Relaxed structures from a DFT study of interstitial Au in HfO2 (P21/c)

They can include metastable forms and reference structures, such as a clean host or a free molecule. Learned potentials proposed many of the starting structures, and made any amorphous part.

A periodic cell (AuHf48O96, charge +3), relaxed in HSE06:
145
Lattice="-4.2463 10.3485 -5.2284 4.2463 10.3485 5.2284 11.134 -5.1742 -5.2284" pbc="T T T"
Hf 7.776 7.542 -8.926
O 6.211 6.421 -7.981
O 6.703 3.915 -7.755
O 6.684 9.084 -7.751
O 8.524 6.897 -7.052
O 8.538 1.694 -7.044
O 3.385 6.88 -7.032
Hf 5.135 2.814 -6.765
Hf -0.026 7.973 -6.754
Hf 5.105 7.962 -6.767
Hf 7.338 5.379 -6.357
Hf 7.328 0.212 -6.316
Hf 2.211 5.391 -6.292
Hf 7.327 10.526 -6.278
Hf 2.197 10.551 -6.318
O 9.051 -0.889 -6.023
O 3.931 4.304 -6.019
O 9.057 4.3 -6.039
O -1.2 9.472 -6.019
O 3.935 9.485 -6.042
O 9.056 9.485 -6.028
O 10.898 -3.846 -5.355
O 5.786 6.5 -5.378
O 10.894 11.681 -5.362
O 5.767 1.335 -5.348
O 10.88 1.314 -5.279
O 0.64 6.52 -5.315
O 10.885 6.521 -5.337
O 0.638 11.672 -5.332
O 5.762 11.684 -5.307
O 6.259 3.843 -5.132
O 1.121 9.016 -5.095
O 6.252 9.012 -5.15
O 8.088 6.035 -4.464
O 8.063 0.863 -4.415
O 2.959 6.067 -4.378
O -2.174 11.219 -4.428
O 2.959 11.212 -4.429
O 8.079 11.212 -4.415
Hf 4.688 4.959 -4.172
Hf 4.687 10.171 -4.178
Hf 9.804 15.305 -4.164
Hf 9.741 -0.259 -4.139
Hf 9.759 4.967 -4.13
Hf -0.466 10.137 -4.139
Hf 9.818 10.146 -4.139
Hf 6.99 7.556 -3.786
Hf 6.888 2.374 -3.707
Hf 1.769 7.581 -3.717
Hf 12.018 7.55 -3.699
Hf 1.79 12.698 -3.702
Hf 6.91 12.735 -3.69
Hf 12.041 12.724 -3.702
Hf 11.696 2.373 -3.506
O 8.6 -1.746 -3.418
O 8.622 3.44 -3.395
O 3.498 3.484 -3.4
O -1.609 8.619 -3.402
O 3.55 8.63 -3.406
O 8.68 8.61 -3.444
O -1.644 13.849 -3.414
O 3.49 13.8 -3.405
O 8.63 13.816 -3.425
O 5.399 6.456 -2.8
O 5.313 1.262 -2.73
O 0.277 6.416 -2.683
O 10.457 6.407 -2.718
O 0.19 11.608 -2.717
O 5.33 11.612 -2.705
O 10.469 11.608 -2.733
O 5.311 16.781 -2.702
O 10.316 1.197 -2.644
O 5.945 9.152 -2.584
O 5.792 -1.26 -2.495
O 0.661 3.894 -2.502
O 5.804 3.941 -2.51
O 0.707 9.081 -2.454
O 10.948 9.086 -2.498
O 0.691 14.263 -2.511
O 5.803 14.276 -2.476
O 10.862 3.892 -2.428
O 2.52 1.721 -1.809
O 7.581 1.739 -1.784
O 12.711 1.719 -1.822
O 7.639 6.908 -1.833
O 12.763 6.864 -1.828
O 2.525 12.022 -1.814
O 7.661 12.095 -1.81
O 2.49 17.252 -1.826
O 2.626 6.868 -1.747
Hf 4.565 7.975 -1.722
Hf -0.934 2.775 -1.532
Hf 4.243 2.798 -1.529
Hf -0.914 7.969 -1.506
Hf 9.373 7.974 -1.521
Hf -0.909 13.173 -1.526
Hf 4.239 13.155 -1.531
Hf 9.271 2.792 -1.442
Hf 1.34 0.214 -1.083
Hf 1.251 5.254 -1.092
Hf 6.502 5.381 -1.099
Hf 11.573 5.389 -1.056
Hf 1.259 10.624 -1.097
Hf 6.52 10.607 -1.089
Hf 1.347 15.734 -1.089
O 3.032 4.309 -0.778
O 8.173 4.314 -0.764
O 13.302 4.281 -0.85
O 3.071 9.454 -0.849
O 8.198 9.486 -0.813
O 3.055 14.652 -0.8
O 4.949 6.503 -0.173
O 10.002 6.505 -0.096
O 4.888 11.679 -0.1
Au 2.564 7.761 0
O 0.239 3.843 0.1
O 5.376 3.827 0.108
O 10.475 3.848 0.15
O 5.381 9.035 0.051
O 10.494 9.013 0.119
O 0.243 14.199 0.104
O 5.363 14.194 0.126
O 0.24 19.351 0.087
O 0.178 9.02 0.173
O 7.204 6.048 0.811
O 12.33 6.044 0.79
O 2.056 6.068 0.85
O 2.095 11.213 0.778
O 7.21 11.237 0.795
O 2.081 16.399 0.791
Hf 3.868 4.899 1.097
Hf 8.923 4.969 1.128
Hf 8.933 10.136 1.088
Hf 3.876 10.269 1.092
Hf 3.787 15.308 1.083
Hf 11.126 7.534 1.536
Hf 6.041 7.554 1.506
Hf 6.061 12.747 1.533
O 2.501 8.654 1.747
O 7.723 8.654 1.816
O 2.607 13.801 1.809
O 4.42 6.442 2.454
O 4.466 11.628 2.502
O 4.85 9.107 2.683
Hf 3.358 7.941 3.717

A periodic cell (AuHf48O96, charge +1), relaxed in HSE06:
145
Lattice="-4.2463 10.3485 -5.2284 4.2463 10.3485 5.2284 11.134 -5.1742 -5.2284" pbc="T T T"
Hf 7.763 7.584 -8.923
O 6.184 6.422 -7.939
O 6.663 3.913 -7.707
O 6.663 9.135 -7.748
O 8.563 1.653 -7.101
O 3.388 6.9 -7.041
O 8.306 7.173 -6.881
Hf 5.08 2.786 -6.756
Hf 0.012 7.945 -6.804
Hf 5.105 7.998 -6.766
Hf 2.244 10.56 -6.356
Hf 7.344 0.216 -6.319
Hf 2.216 5.386 -6.32
Hf 7.315 10.596 -6.315
Hf 7.122 5.374 -6.221
O -1.181 9.469 -6.088
O 9.058 -0.881 -6.018
O 3.93 4.307 -6.024
O 3.949 9.489 -6.038
O 9.088 9.605 -6.032
O 8.85 4.031 -5.884
O 0.636 6.493 -5.352
O 0.666 11.652 -5.376
O 10.903 -3.833 -5.323
O 5.776 1.341 -5.347
O 10.917 1.324 -5.349
O 5.685 6.528 -5.3
O 10.921 6.583 -5.326
O 5.755 11.688 -5.337
O 10.902 11.71 -5.33
O 1.173 8.975 -5.187
O 6.183 3.859 -5.077
O 6.256 9.025 -5.121
O 8.095 0.909 -4.446
O 2.931 6.017 -4.421
O 8.061 6.03 -4.444
O -2.132 11.236 -4.421
O 2.957 11.214 -4.441
O 8.062 11.238 -4.414
Hf -0.362 10.073 -4.303
Hf 9.796 -0.199 -4.144
Hf 9.787 4.942 -4.093
Hf 4.622 4.952 -4.09
Hf 4.677 10.13 -4.139
Hf 9.789 10.176 -4.114
Hf 9.795 15.302 -4.135
Hf 6.896 2.376 -3.694
Hf 12.033 2.377 -3.704
Hf 1.789 7.535 -3.707
Hf 6.904 7.558 -3.693
Hf 12.029 7.559 -3.697
Hf 1.804 12.722 -3.708
Hf 6.882 12.73 -3.697
Hf 12.035 12.713 -3.715
O -1.567 8.545 -3.511
O 8.611 -1.697 -3.417
O 3.469 3.448 -3.395
O 8.584 3.505 -3.353
O 3.513 8.613 -3.429
O 8.628 8.633 -3.436
O -1.631 13.808 -3.389
O 3.496 13.807 -3.414
O 8.603 13.812 -3.412
O 0.233 11.581 -2.768
O 5.336 1.258 -2.745
O 10.446 1.285 -2.735
O 0.217 6.403 -2.725
O 5.331 6.423 -2.711
O 10.447 6.427 -2.727
O 5.318 11.598 -2.723
O 10.452 11.616 -2.718
O 5.333 16.781 -2.74
O 5.815 -1.249 -2.536
O 0.68 3.903 -2.492
O 5.787 3.91 -2.478
O 10.927 3.928 -2.504
O 0.762 9.043 -2.546
O 5.813 9.086 -2.502
O 10.933 9.097 -2.5
O 0.679 14.278 -2.484
O 5.798 14.27 -2.499
Au -1.543 10.614 -1.976
O 2.513 1.697 -1.81
O 7.655 1.709 -1.828
O 12.75 1.743 -1.814
O 2.535 6.86 -1.82
O 7.649 6.883 -1.821
O 12.767 6.888 -1.819
O 2.519 12.057 -1.821
O 7.623 12.064 -1.811
O 2.527 17.237 -1.829
Hf -0.851 7.892 -1.568
Hf -0.897 2.802 -1.522
Hf 4.23 2.786 -1.522
Hf 9.361 2.813 -1.515
Hf 4.24 7.961 -1.53
Hf 9.364 7.978 -1.531
Hf 4.238 13.146 -1.521
Hf -0.903 13.303 -1.466
Hf 1.319 0.216 -1.081
Hf 1.354 5.367 -1.084
Hf 6.461 5.386 -1.082
Hf 11.592 5.395 -1.083
Hf 1.366 10.551 -1.083
Hf 6.452 10.556 -1.084
Hf 1.349 15.759 -1.084
O 3.055 4.28 -0.782
O 8.168 4.294 -0.781
O 13.31 4.307 -0.797
O 3.052 9.459 -0.8
O 8.182 9.484 -0.82
O 3.048 14.639 -0.805
O 4.886 6.497 -0.107
O 10.016 6.509 -0.117
O 4.877 11.67 -0.106
O 0.243 3.846 0.124
O 5.364 3.828 0.128
O 10.492 3.85 0.112
O 0.19 9.035 0.095
O 5.363 9.012 0.111
O 10.496 9.021 0.099
O 0.231 14.243 0.131
O 5.364 14.177 0.114
O 0.248 19.384 0.125
O 2.08 6.045 0.807
O 7.198 6.046 0.8
O 12.335 6.056 0.796
O 2.075 11.216 0.797
O 7.198 11.219 0.798
O 2.079 16.385 0.783
Hf 3.802 4.963 1.092
Hf 8.918 4.964 1.084
Hf 3.795 10.132 1.091
Hf 8.92 10.134 1.07
Hf 3.797 15.297 1.077
Hf 6.018 7.549 1.522
Hf 11.151 7.554 1.514
Hf 6.006 12.706 1.534
O 2.606 8.64 1.811
O 7.749 8.621 1.782
O 2.615 13.807 1.815
O 4.444 6.437 2.507
O 4.439 11.595 2.514
O 4.924 9.094 2.731
Hf 3.349 7.981 3.702

A periodic cell (AuHf48O96, charge -1), relaxed in HSE06:
145
Lattice="-4.2463 10.3485 -5.2284 4.2463 10.3485 5.2284 11.134 -5.1742 -5.2284" pbc="T T T"
Hf 7.773 7.582 -8.934
O 6.127 6.44 -7.963
O 6.646 9.152 -7.754
O 6.647 3.92 -7.726
O 8.511 1.64 -7.131
Au 9.476 5.245 -6.971
O 3.376 6.911 -7.035
O 8.295 7.178 -6.95
Hf 5.087 2.78 -6.761
Hf 0.008 7.996 -6.766
Hf 5.069 8.043 -6.775
Hf 7.324 0.193 -6.33
Hf 2.209 5.402 -6.294
Hf 7.014 5.448 -6.312
Hf 7.315 10.597 -6.319
O -1.181 9.503 -6.06
O 9.067 -0.875 -6.04
O 3.923 4.311 -6.031
O 3.937 9.525 -6.049
O 9.076 9.573 -6.048
O 5.796 1.357 -5.394
O 0.662 11.659 -5.366
O 10.903 11.7 -5.359
O 10.89 -3.845 -5.328
O 10.946 1.286 -5.322
O 0.621 6.508 -5.326
O 5.634 6.584 -5.315
O 10.96 6.606 -5.317
O 5.77 11.698 -5.311
O 1.16 9.013 -5.164
O 8.883 3.154 -5.052
O 6.178 3.916 -5.114
O 6.248 9.045 -5.122
O 8.026 6.028 -4.548
O 2.998 11.288 -4.487
O 8.031 0.769 -4.413
O 2.922 6.03 -4.411
O -2.166 11.216 -4.392
O 8.068 11.233 -4.42
Hf 9.797 -0.197 -4.15
Hf 9.714 4.859 -4.159
Hf -0.409 10.078 -4.191
Hf 9.774 15.297 -4.165
Hf 4.614 4.947 -4.082
Hf 4.668 10.14 -4.139
Hf 9.79 10.155 -4.136
Hf 4.661 15.307 -4.065
Hf 7.22 2.545 -3.818
Hf 12.021 2.371 -3.707
Hf 6.901 7.544 -3.715
Hf 12.018 7.538 -3.701
Hf 1.75 7.557 -3.689
Hf 1.797 12.719 -3.692
Hf 6.884 12.719 -3.684
Hf 12.046 12.7 -3.746
O -1.526 8.43 -3.601
O 8.613 -1.728 -3.439
O 3.447 3.456 -3.406
O 3.503 8.633 -3.432
O 8.621 8.619 -3.442
O -1.625 13.806 -3.423
O 8.595 13.808 -3.422
O 3.455 13.856 -3.291
O 8.384 3.977 -2.903
O 0.253 11.62 -2.762
O 10.429 11.607 -2.754
O 5.353 1.285 -2.75
O 10.422 1.3 -2.73
O 0.212 6.398 -2.692
O 5.339 6.436 -2.737
O 10.452 6.408 -2.723
O 5.317 11.596 -2.711
O 5.329 16.803 -2.7
O 5.831 -1.232 -2.526
O 0.678 3.897 -2.488
O 5.751 3.933 -2.489
O 10.912 3.886 -2.498
O 0.765 9.055 -2.538
O 5.822 9.082 -2.505
O 10.922 9.082 -2.507
O 0.665 14.28 -2.484
O 5.802 14.267 -2.469
O 7.722 1.724 -1.918
O 2.51 1.704 -1.809
O 12.76 1.727 -1.815
O 7.667 6.841 -1.848
O 2.547 6.863 -1.825
O 12.765 6.881 -1.809
O 2.54 12.02 -1.812
O 7.625 12.059 -1.811
O 2.533 17.249 -1.806
Hf -0.897 2.797 -1.524
Hf 4.261 2.775 -1.547
Hf -0.954 7.894 -1.483
Hf 4.249 7.957 -1.538
Hf 9.359 7.957 -1.536
Hf 4.224 13.139 -1.487
Hf -0.908 13.244 -1.499
Hf 9.359 2.87 -1.438
Hf 6.48 0.283 -1.165
Hf 1.33 0.218 -1.076
Hf 6.5 5.345 -1.087
Hf 1.361 5.373 -1.087
Hf 11.57 5.397 -1.102
Hf 1.329 10.531 -1.077
Hf 6.464 10.544 -1.075
Hf 1.348 15.744 -1.092
O 3.067 4.282 -0.799
O 13.292 4.297 -0.811
O 3.066 9.456 -0.799
O 8.188 9.475 -0.819
O 3.042 14.633 -0.771
O 8.075 4.16 -0.522
O 4.925 6.482 -0.134
O 9.996 6.495 -0.109
O 4.895 11.659 -0.09
O 0.244 3.835 0.114
O 5.366 3.824 0.131
O 10.493 3.87 0.146
O 0.288 9.032 0.132
O 5.378 9.005 0.111
O 10.488 9.003 0.094
O 0.221 14.235 0.118
O 5.355 14.182 0.133
O 0.232 19.376 0.11
O 12.314 6.048 0.788
O 2.107 6.054 0.799
O 7.228 6.091 0.807
O 2.094 11.216 0.808
O 7.219 11.229 0.794
O 2.041 16.329 0.794
Hf 3.814 4.962 1.072
Hf 3.79 10.124 1.086
Hf 8.968 10.187 1.085
Hf 3.788 15.301 1.105
Hf 6.048 7.561 1.526
Hf 11.137 7.551 1.517
Hf 6.004 12.701 1.541
O 2.616 8.628 1.814
O 7.761 8.668 1.812
O 2.615 13.793 1.819
O 4.466 6.444 2.486
O 4.438 11.591 2.517
O 4.933 9.099 2.732
Hf 3.355 7.978 3.686

A periodic cell (AuHf48O96, charge +3), relaxed in DD-r2SCAN (22% exact exchange):
145
Lattice="-4.2408 10.328 -5.2028 4.2408 10.328 5.2028 11.0645 -5.164 -5.2028" pbc="T T T"
Hf 7.711 7.531 -8.882
O 6.152 6.408 -7.936
O 6.653 3.911 -7.721
O 6.635 9.071 -7.716
O 8.459 1.713 -6.99
O 3.333 6.889 -6.979
O 8.446 6.906 -6.994
Hf 5.091 2.804 -6.731
Hf 5.061 7.943 -6.733
Hf -0.044 7.954 -6.72
Hf 7.272 0.208 -6.284
Hf 2.18 5.377 -6.263
Hf 7.283 5.365 -6.325
Hf 2.166 10.526 -6.288
Hf 7.272 10.502 -6.247
O 9.005 -0.863 -6.011
O 3.909 4.316 -6.009
O 9.013 4.316 -6.028
O -1.198 9.473 -6.006
O 3.913 9.488 -6.033
O 9.009 9.488 -6.014
O 10.823 -3.836 -5.323
O 5.716 1.335 -5.315
O 0.615 6.508 -5.285
O 5.737 6.489 -5.348
O 10.808 6.51 -5.303
O 0.611 11.652 -5.301
O 5.714 11.665 -5.276
O 10.818 11.66 -5.328
O 10.808 1.314 -5.248
O 6.22 3.832 -5.112
O 1.106 8.996 -5.076
O 6.211 8.991 -5.128
O 7.994 0.838 -4.372
O 8.016 5.994 -4.417
O -2.19 11.178 -4.386
O 2.915 11.168 -4.39
O 8.011 11.168 -4.371
O 2.92 6.036 -4.345
Hf 4.655 4.952 -4.153
Hf 4.653 10.154 -4.157
Hf 9.683 -0.255 -4.116
Hf 9.701 4.961 -4.106
Hf -0.474 10.12 -4.117
Hf 9.758 10.13 -4.116
Hf 9.744 15.279 -4.141
Hf 6.945 7.543 -3.77
Hf 6.842 2.372 -3.689
Hf 11.946 7.54 -3.68
Hf 1.75 7.567 -3.701
Hf 1.768 12.675 -3.685
Hf 6.863 12.713 -3.671
Hf 11.969 12.702 -3.685
Hf 11.626 2.372 -3.487
O 8.565 -1.765 -3.421
O 8.588 3.407 -3.399
O 3.485 3.456 -3.402
O -1.597 8.581 -3.403
O 3.533 8.598 -3.405
O 8.645 8.568 -3.448
O 3.478 13.75 -3.41
O -1.636 13.808 -3.411
O 8.592 13.767 -3.425
O 5.362 6.437 -2.784
O 5.272 1.256 -2.712
O 0.259 6.403 -2.665
O 10.391 6.394 -2.698
O 0.173 11.583 -2.697
O 5.289 11.585 -2.688
O 10.403 11.584 -2.714
O 5.271 16.745 -2.683
O 10.253 1.194 -2.625
O 5.912 9.134 -2.576
O 5.762 -1.256 -2.488
O 0.657 3.889 -2.494
O 5.774 3.934 -2.503
O 10.893 9.072 -2.49
O 0.687 14.237 -2.504
O 5.773 14.248 -2.469
O 10.804 3.891 -2.417
O 0.704 9.063 -2.445
O 2.488 1.737 -1.783
O 12.633 1.731 -1.796
O 7.521 1.76 -1.753
O 7.578 6.921 -1.803
O 12.681 6.872 -1.799
O 2.496 12.012 -1.79
O 7.6 12.093 -1.78
O 2.457 17.239 -1.798
O 2.604 6.859 -1.742
Hf 4.54 7.957 -1.714
Hf -0.932 2.768 -1.523
Hf 4.219 2.788 -1.522
Hf -0.913 7.95 -1.498
Hf 9.323 7.956 -1.512
Hf -0.908 13.145 -1.516
Hf 4.214 13.125 -1.522
Hf 9.221 2.785 -1.431
Hf 1.328 0.211 -1.077
Hf 1.244 5.244 -1.09
Hf 6.464 5.367 -1.096
Hf 1.245 10.598 -1.088
Hf 6.482 10.583 -1.085
Hf 1.334 15.7 -1.085
Hf 11.51 5.376 -1.049
O 13.245 4.292 -0.857
O 3.026 4.316 -0.788
O 8.15 4.334 -0.784
O 3.054 9.436 -0.85
O 8.172 9.49 -0.829
O 3.05 14.642 -0.815
O 4.917 6.49 -0.169
O 9.945 6.496 -0.089
O 4.856 11.658 -0.097
Au 2.55 7.746 0.001
O 5.357 9.014 0.047
O 0.245 3.834 0.098
O 5.357 3.818 0.102
O 10.429 3.839 0.146
O 10.45 8.993 0.114
O 0.249 14.168 0.099
O 5.342 14.164 0.121
O 0.245 19.312 0.083
O 0.184 9.002 0.171
O 7.152 6.012 0.827
O 12.256 6.012 0.807
O 2.075 11.176 0.79
O 7.16 11.191 0.81
O 2.058 16.347 0.805
O 2.046 6.055 0.851
Hf 3.856 4.894 1.089
Hf 8.882 4.963 1.123
Hf 8.894 10.12 1.083
Hf 3.857 10.248 1.092
Hf 3.773 15.281 1.079
Hf 6.014 7.542 1.499
Hf 11.074 7.524 1.529
Hf 6.033 12.724 1.524
O 2.497 8.633 1.744
O 7.706 8.615 1.788
O 2.613 13.755 1.785
O 4.397 6.429 2.447
O 4.444 11.603 2.496
O 4.842 9.089 2.667
Hf 3.351 7.925 3.702

A periodic cell (AuHf48O96, charge +1), relaxed in DD-r2SCAN (22% exact exchange):
145
Lattice="-4.2408 10.328 -5.2028 4.2408 10.328 5.2028 11.0645 -5.164 -5.2028" pbc="T T T"
Hf 7.698 7.572 -8.878
O 6.127 6.407 -7.894
O 6.618 3.907 -7.674
O 6.616 9.118 -7.715
O 8.493 1.664 -7.054
O 3.338 6.909 -6.986
O 8.241 7.164 -6.836
Hf -0.006 7.926 -6.77
Hf 5.04 2.778 -6.722
Hf 5.063 7.98 -6.731
Hf 7.291 0.212 -6.289
Hf 2.188 5.372 -6.29
Hf 2.215 10.537 -6.325
Hf 7.262 10.57 -6.285
Hf 7.067 5.362 -6.191
O -1.175 9.471 -6.076
O 9.012 -0.86 -6.005
O 3.912 4.323 -6.015
O 3.93 9.493 -6.027
O 9.042 9.602 -6.021
O 8.788 4.026 -5.858
O 10.83 -3.825 -5.29
O 5.728 1.339 -5.316
O 10.843 1.325 -5.319
O 0.613 6.482 -5.322
O 5.637 6.517 -5.268
O 10.845 6.568 -5.294
O 0.645 11.633 -5.345
O 5.708 11.666 -5.305
O 10.828 11.688 -5.299
O 1.16 8.956 -5.167
O 6.141 3.848 -5.054
O 6.219 9.005 -5.101
O 8.032 0.89 -4.407
O 2.888 5.981 -4.379
O 8 6.004 -4.408
O -2.143 11.197 -4.384
O 2.915 11.169 -4.398
O 7.997 11.192 -4.374
Hf -0.369 10.055 -4.282
Hf 9.74 -0.196 -4.124
Hf 4.59 4.945 -4.068
Hf 9.73 4.935 -4.071
Hf 4.645 10.113 -4.118
Hf 9.734 10.157 -4.094
Hf 9.739 15.274 -4.115
Hf 6.852 2.376 -3.674
Hf 11.963 2.376 -3.687
Hf 1.771 7.523 -3.691
Hf 6.861 7.547 -3.676
Hf 11.959 7.547 -3.679
Hf 1.783 12.701 -3.691
Hf 6.839 12.707 -3.679
Hf 11.967 12.69 -3.698
O -1.553 8.508 -3.514
O 8.576 -1.714 -3.417
O 3.46 3.418 -3.398
O 3.504 8.573 -3.433
O 8.592 8.596 -3.437
O -1.62 13.763 -3.387
O 3.487 13.757 -3.416
O 8.569 13.762 -3.414
O 8.545 3.482 -3.346
O 5.298 1.254 -2.727
O 10.383 1.28 -2.716
O 0.206 6.388 -2.709
O 5.293 6.408 -2.692
O 10.384 6.412 -2.707
O 0.216 11.564 -2.75
O 5.28 11.573 -2.704
O 10.389 11.59 -2.699
O 5.296 16.745 -2.721
O 5.786 -1.244 -2.528
O 0.677 3.897 -2.486
O 5.759 3.905 -2.469
O 10.876 3.922 -2.497
O 0.759 9.031 -2.541
O 5.785 9.07 -2.494
O 10.88 9.081 -2.494
O 5.771 14.244 -2.492
O 0.675 14.251 -2.478
Au -1.539 10.585 -1.964
O 2.483 1.715 -1.784
O 7.598 1.727 -1.798
O 12.67 1.76 -1.787
O 2.504 6.868 -1.793
O 7.594 6.889 -1.794
O 12.687 6.895 -1.792
O 2.487 12.054 -1.794
O 7.566 12.063 -1.782
O 2.495 17.226 -1.801
Hf -0.849 7.874 -1.562
Hf -0.894 2.793 -1.515
Hf 4.208 2.777 -1.514
Hf 9.314 2.805 -1.505
Hf 4.219 7.942 -1.522
Hf 9.317 7.959 -1.523
Hf 4.216 13.117 -1.514
Hf -0.9 13.271 -1.46
Hf 1.31 0.213 -1.077
Hf 1.344 5.354 -1.08
Hf 6.426 5.372 -1.075
Hf 11.533 5.381 -1.077
Hf 1.358 10.528 -1.078
Hf 6.417 10.532 -1.079
Hf 1.339 15.724 -1.08
O 3.054 4.293 -0.797
O 8.143 4.307 -0.793
O 13.26 4.319 -0.812
O 3.052 9.463 -0.815
O 8.157 9.487 -0.835
O 3.048 14.632 -0.821
O 4.857 6.487 -0.101
O 9.962 6.498 -0.111
O 4.849 11.649 -0.101
O 0.25 3.836 0.118
O 5.345 3.819 0.123
O 10.45 3.84 0.107
O 0.195 9.016 0.088
O 5.345 8.992 0.105
O 10.453 9.001 0.094
O 5.347 14.147 0.107
O 0.238 14.211 0.124
O 0.256 19.343 0.12
O 2.059 6.013 0.821
O 7.152 6.012 0.818
O 12.264 6.022 0.812
O 2.054 11.172 0.811
O 7.152 11.174 0.812
O 2.058 16.33 0.796
Hf 3.789 4.957 1.087
Hf 8.881 4.958 1.079
Hf 3.784 10.115 1.087
Hf 8.883 10.117 1.066
Hf 3.785 15.27 1.071
Hf 5.993 7.537 1.515
Hf 11.102 7.542 1.507
Hf 5.981 12.684 1.525
O 2.614 8.602 1.783
O 7.733 8.582 1.754
O 2.624 13.758 1.787
O 4.425 6.422 2.499
O 4.42 11.57 2.507
O 4.916 9.077 2.712
Hf 3.347 7.962 3.684

A periodic cell (AuHf48O96, charge -1), relaxed in DD-r2SCAN (22% exact exchange):
145
Lattice="-4.2408 10.328 -5.2028 4.2408 10.328 5.2028 11.0645 -5.164 -5.2028" pbc="T T T"
Hf 7.707 7.566 -8.896
O 6.067 6.425 -7.925
O 6.593 3.911 -7.701
O 6.598 9.131 -7.724
O 8.434 1.66 -7.084
O 3.325 6.913 -6.987
Au 9.4 5.211 -6.938
O 8.234 7.158 -6.916
Hf 5.045 2.767 -6.731
Hf -0.012 7.973 -6.733
Hf 5.025 8.021 -6.744
Hf 7.267 0.19 -6.303
Hf 2.179 5.384 -6.265
Hf 6.955 5.434 -6.288
Hf 7.26 10.568 -6.292
O -1.177 9.503 -6.053
O 9.018 -0.852 -6.033
O 3.903 4.322 -6.024
O 3.913 9.521 -6.037
O 9.025 9.562 -6.038
O 5.744 1.352 -5.364
O 10.815 -3.839 -5.301
O 10.876 1.277 -5.294
O 0.597 6.494 -5.296
O 5.583 6.57 -5.288
O 10.878 6.582 -5.291
O 0.637 11.633 -5.337
O 5.72 11.673 -5.283
O 10.827 11.673 -5.33
O 6.142 3.902 -5.096
O 1.148 8.991 -5.146
O 6.208 9.02 -5.105
O 8.851 3.118 -4.989
O 7.966 6.006 -4.528
O 2.958 11.245 -4.45
O 7.962 0.75 -4.379
O 2.88 5.995 -4.374
O -2.18 11.174 -4.362
O 8.002 11.185 -4.384
Hf -0.417 10.059 -4.177
Hf 9.733 -0.194 -4.133
Hf 9.653 4.85 -4.137
Hf 4.581 4.934 -4.064
Hf 4.635 10.118 -4.12
Hf 9.733 10.133 -4.119
Hf 9.714 15.265 -4.149
Hf 4.629 15.272 -4.041
Hf 7.172 2.541 -3.794
Hf 11.949 2.364 -3.693
Hf 1.73 7.541 -3.675
Hf 6.856 7.527 -3.703
Hf 11.945 7.521 -3.687
Hf 1.774 12.694 -3.674
Hf 6.838 12.692 -3.669
Hf 11.977 12.678 -3.731
O -1.514 8.396 -3.612
O 8.573 -1.746 -3.443
O 3.433 3.425 -3.412
O 3.488 8.593 -3.434
O 8.582 8.582 -3.443
O -1.616 13.757 -3.425
O 8.555 13.756 -3.427
O 3.439 13.807 -3.282
O 8.319 3.991 -2.875
O 5.314 1.275 -2.734
O 10.354 1.293 -2.715
O 0.196 6.381 -2.677
O 5.302 6.414 -2.724
O 10.387 6.389 -2.708
O 0.232 11.592 -2.744
O 5.276 11.566 -2.694
O 10.364 11.578 -2.738
O 5.291 16.764 -2.682
O 5.801 -1.232 -2.521
O 0.672 3.888 -2.484
O 5.718 3.915 -2.486
O 10.853 3.875 -2.495
O 0.755 9.039 -2.531
O 5.792 9.061 -2.499
O 10.868 9.062 -2.503
O 0.661 14.248 -2.479
O 5.775 14.235 -2.462
O 7.671 1.729 -1.899
O 2.477 1.716 -1.787
O 12.678 1.738 -1.792
O 7.617 6.834 -1.83
O 2.516 6.864 -1.802
O 12.68 6.887 -1.783
O 2.506 12.012 -1.783
O 7.568 12.051 -1.787
O 2.501 17.23 -1.78
Hf -0.898 2.785 -1.519
Hf 4.235 2.76 -1.541
Hf -0.948 7.867 -1.474
Hf 4.227 7.931 -1.532
Hf 9.311 7.935 -1.531
Hf 4.201 13.107 -1.478
Hf -0.907 13.206 -1.496
Hf 9.311 2.86 -1.432
Hf 6.443 0.274 -1.161
Hf 1.318 0.21 -1.076
Hf 6.474 5.317 -1.089
Hf 1.35 5.353 -1.085
Hf 11.508 5.38 -1.099
Hf 1.321 10.503 -1.073
Hf 6.428 10.515 -1.073
Hf 1.336 15.705 -1.088
O 3.063 4.287 -0.815
O 13.238 4.305 -0.829
O 3.064 9.451 -0.814
O 8.157 9.469 -0.835
O 3.039 14.623 -0.784
O 8.038 4.144 -0.511
O 4.899 6.462 -0.135
O 9.938 6.477 -0.106
O 4.865 11.632 -0.086
O 0.246 3.822 0.104
O 5.345 3.808 0.123
O 10.451 3.857 0.138
O 0.295 9.007 0.122
O 5.357 8.979 0.103
O 10.442 8.978 0.085
O 5.335 14.149 0.126
O 0.226 14.196 0.108
O 0.236 19.332 0.099
O 2.088 6.019 0.809
O 12.241 6.013 0.798
O 7.184 6.055 0.817
O 2.071 11.169 0.821
O 7.172 11.182 0.805
O 2.016 16.272 0.808
Hf 3.801 4.951 1.063
Hf 3.777 10.101 1.08
Hf 8.929 10.165 1.077
Hf 3.772 15.271 1.099
Hf 6.023 7.543 1.514
Hf 11.084 7.535 1.506
Hf 5.976 12.675 1.53
O 2.621 8.586 1.785
O 7.742 8.626 1.784
O 2.621 13.74 1.789
O 4.446 6.424 2.476
O 4.416 11.562 2.507
O 4.922 9.078 2.71
Hf 3.35 7.954 3.664
